Relaxed structures: ThOI2

In ThOI2, one Th atom in 7 was replaced by Y or La. All runs used one cell of 28 atoms, in which the atoms and the lattice relaxed.

ThOI2 (R3m), relaxed in vdW-DF2 (VASP):
{"group": "R3m", "cell": {"a": 4.146, "c": 25.588}, "sites": [["I", "3a", 0, 0, 0.571], ["I", "3a", 0, 0, 0.7625], ["O", "3a", 0, 0, 0.3334], ["Th", "3a", 0, 0, 0.0001]]}

ThOI2 (R3m), relaxed in r2SCAN+rVV10+SOC (our DFT code):
{"group": "R3m", "cell": {"a": 4.029, "c": 24.578}, "sites": [["I", "3a", 0, 0, 0.2368], ["I", "3a", 0, 0, 0.4297], ["O", "3a", 0, 0, 0.6666], ["Th", "3a", 0, 0, 0.9999]]}

ThOI2 (R3m), relaxed in HSE06+D3(BJ) (our DFT code):
{"group": "R3m", "cell": {"a": 3.989, "c": 23.835}, "sites": [["I", "3a", 0, 0, 0.2348], ["I", "3a", 0, 0, 0.4317], ["O", "3a", 0, 0, 0.6666], ["Th", "3a", 0, 0, 0.9999]]}

Y substituting for Th in ThOI2 (R3m), 1 in 7, relaxed in r2SCAN+D3(BJ) (our DFT code):
{"group": "R3", "cell": {"a": 10.579, "c": 24.931}, "sites": [["I", "3a", 0, 0, 0.0484], ["I", "3a", 0, 0, 0.8564], ["I", "9b", 0.0495, 0.2384, 0.5224], ["I", "9b", 0.0496, 0.2385, 0.7159], ["I", "9b", 0.1455, 0.7133, 0.857], ["I", "9b", 0.1456, 0.7135, 0.0479], ["O", "3a", 0, 0, 0.6192], ["O", "9b", 0.0476, 0.2407, 0.2858], ["O", "9b", 0.142, 0.7142, 0.6191], ["Th", "9b", 0.0496, 0.2414, 0.9525], ["Th", "9b", 0.1433, 0.7178, 0.2858], ["Y", "3a", 0, 0, 0.2858]]}

Y substituting for Th in ThOI2 (R3m), 1 in 7, relaxed in rVV10 (our DFT code):
{"group": "R3", "cell": {"a": 10.676, "c": 24.836}, "sites": [["I", "3a", 0, 0, 0.0502], ["I", "3a", 0, 0, 0.8546], ["I", "9b", 0.0493, 0.2384, 0.5206], ["I", "9b", 0.0495, 0.2385, 0.7177], ["I", "9b", 0.1453, 0.7133, 0.855], ["I", "9b", 0.1454, 0.7135, 0.0498], ["O", "3a", 0, 0, 0.6192], ["O", "9b", 0.0474, 0.2397, 0.2858], ["O", "9b", 0.1422, 0.7144, 0.6191], ["Th", "9b", 0.0499, 0.2416, 0.9525], ["Th", "9b", 0.1432, 0.7179, 0.2859], ["Y", "3a", 0, 0, 0.2858]]}

Y substituting for Th in ThOI2 (R3m), 1 in 7, relaxed in vdW-DF2 (VASP):
{"group": "R3", "cell": {"a": 10.871, "c": 25.884}, "sites": [["I", "3a", 0, 0, 0.1433], ["I", "3a", 0, 0, 0.9518], ["I", "9b", 0.0467, 0.8121, 0.8093], ["I", "9b", 0.0469, 0.8122, 0.6191], ["I", "9b", 0.1444, 0.4283, 0.1441], ["I", "9b", 0.1445, 0.4282, 0.951], ["O", "3a", 0, 0, 0.3808], ["O", "9b", 0.0476, 0.8086, 0.0475], ["O", "9b", 0.14, 0.4257, 0.3809], ["Th", "9b", 0.0512, 0.8099, 0.3808], ["Th", "9b", 0.1415, 0.4251, 0.7142], ["Y", "3a", 0, 0, 0.7142]]}

Y substituting for Th in ThOI2 (R3m), 1 in 7, relaxed in r2SCAN+rVV10+SOC (our DFT code):
{"group": "R3", "cell": {"a": 10.576, "c": 24.659}, "sites": [["I", "3a", 0, 0, 0.1446], ["I", "3a", 0, 0, 0.9505], ["I", "9b", 0.0469, 0.8119, 0.8106], ["I", "9b", 0.0471, 0.8119, 0.6179], ["I", "9b", 0.1444, 0.4282, 0.1451], ["I", "9b", 0.1446, 0.4283, 0.9499], ["O", "3a", 0, 0, 0.3809], ["O", "9b", 0.0477, 0.809, 0.0476], ["O", "9b", 0.1403, 0.4259, 0.3809], ["Th", "9b", 0.051, 0.8098, 0.3809], ["Th", "9b", 0.1414, 0.4252, 0.7142], ["Y", "3a", 0, 0, 0.7141]]}

Y substituting for Th in ThOI2 (R3m), 1 in 7, relaxed in HSE06+D3(BJ) (our DFT code):
{"group": "R3", "cell": {"a": 10.457, "c": 24.019}, "sites": [["I", "3a", 0, 0, 0.7109], ["I", "3a", 0, 0, 0.9082], ["I", "9b", 0.0493, 0.2384, 0.377], ["I", "9b", 0.0494, 0.2385, 0.5756], ["I", "9b", 0.1451, 0.7133, 0.7112], ["I", "9b", 0.1452, 0.7136, 0.9079], ["O", "3a", 0, 0, 0.4763], ["O", "9b", 0.0474, 0.2397, 0.1429], ["O", "9b", 0.1423, 0.7144, 0.4762], ["Th", "9b", 0.0497, 0.2415, 0.8096], ["Th", "9b", 0.1432, 0.7178, 0.143], ["Y", "3a", 0, 0, 0.143]]}

La substituting for Th in ThOI2 (R3m), 1 in 7, relaxed in r2SCAN+D3(BJ) (our DFT code):
{"group": "R3", "cell": {"a": 10.656, "c": 24.949}, "sites": [["I", "3a", 0, 0, 0.1434], ["I", "3a", 0, 0, 0.9515], ["I", "9b", 0.0483, 0.8089, 0.8099], ["I", "9b", 0.0484, 0.8089, 0.6185], ["I", "9b", 0.1458, 0.429, 0.1446], ["I", "9b", 0.1459, 0.4291, 0.9506], ["La", "3a", 0, 0, 0.7142], ["O", "3a", 0, 0, 0.3809], ["O", "9b", 0.0478, 0.8095, 0.0475], ["O", "9b", 0.1318, 0.4148, 0.3809], ["Th", "9b", 0.0491, 0.8105, 0.3809], ["Th", "9b", 0.1413, 0.4284, 0.7142]]}

La substituting for Th in ThOI2 (R3m), 1 in 7, relaxed in rVV10 (our DFT code):
{"group": "R3", "cell": {"a": 10.755, "c": 24.825}, "sites": [["I", "3a", 0, 0, 0.6638], ["I", "3a", 0, 0, 0.8596], ["I", "9b", 0.0481, 0.809, 0.5261], ["I", "9b", 0.0483, 0.809, 0.3309], ["I", "9b", 0.1456, 0.429, 0.8608], ["I", "9b", 0.1457, 0.4291, 0.6629], ["La", "3a", 0, 0, 0.4284], ["O", "3a", 0, 0, 0.0952], ["O", "9b", 0.0478, 0.8095, 0.7618], ["O", "9b", 0.1322, 0.4153, 0.0952], ["Th", "9b", 0.049, 0.8103, 0.0951], ["Th", "9b", 0.1415, 0.4283, 0.4284]]}

La substituting for Th in ThOI2 (R3m), 1 in 7, relaxed in vdW-DF2 (VASP):
{"group": "R3", "cell": {"a": 10.953, "c": 25.894}, "sites": [["I", "3a", 0, 0, 0.0483], ["I", "3a", 0, 0, 0.8568], ["I", "9b", 0.0505, 0.2376, 0.522], ["I", "9b", 0.0506, 0.2375, 0.7162], ["I", "9b", 0.1427, 0.7151, 0.0476], ["I", "9b", 0.1427, 0.7149, 0.8573], ["La", "3a", 0, 0, 0.2859], ["O", "3a", 0, 0, 0.6191], ["O", "9b", 0.0509, 0.2538, 0.2858], ["O", "9b", 0.1432, 0.7149, 0.6191], ["Th", "9b", 0.0459, 0.2381, 0.9525], ["Th", "9b", 0.1439, 0.7157, 0.2858]]}

La substituting for Th in ThOI2 (R3m), 1 in 7, relaxed in r2SCAN+rVV10+SOC (our DFT code):
{"group": "R3", "cell": {"a": 10.652, "c": 24.672}, "sites": [["I", "3a", 0, 0, 0.0495], ["I", "3a", 0, 0, 0.8556], ["I", "9b", 0.05, 0.2374, 0.7171], ["I", "9b", 0.05, 0.2376, 0.5212], ["I", "9b", 0.1419, 0.7153, 0.049], ["I", "9b", 0.142, 0.7152, 0.8559], ["La", "3a", 0, 0, 0.2859], ["O", "3a", 0, 0, 0.6191], ["O", "9b", 0.0505, 0.252, 0.2858], ["O", "9b", 0.143, 0.7146, 0.6191], ["Th", "9b", 0.0464, 0.2384, 0.9525], ["Th", "9b", 0.1437, 0.7157, 0.2858]]}

La substituting for Th in ThOI2 (R3m), 1 in 7, relaxed in HSE06+D3(BJ) (our DFT code):
{"group": "R3", "cell": {"a": 10.533, "c": 24.016}, "sites": [["I", "3a", 0, 0, 0.711], ["I", "3a", 0, 0, 0.9085], ["I", "9b", 0.0498, 0.2375, 0.5758], ["I", "9b", 0.0498, 0.2377, 0.3766], ["I", "9b", 0.1419, 0.7151, 0.9082], ["I", "9b", 0.1419, 0.7149, 0.711], ["La", "3a", 0, 0, 0.143], ["O", "3a", 0, 0, 0.4762], ["O", "9b", 0.0501, 0.2505, 0.1429], ["O", "9b", 0.1427, 0.7143, 0.4763], ["Th", "9b", 0.0466, 0.2384, 0.8097], ["Th", "9b", 0.1437, 0.7158, 0.143]]}
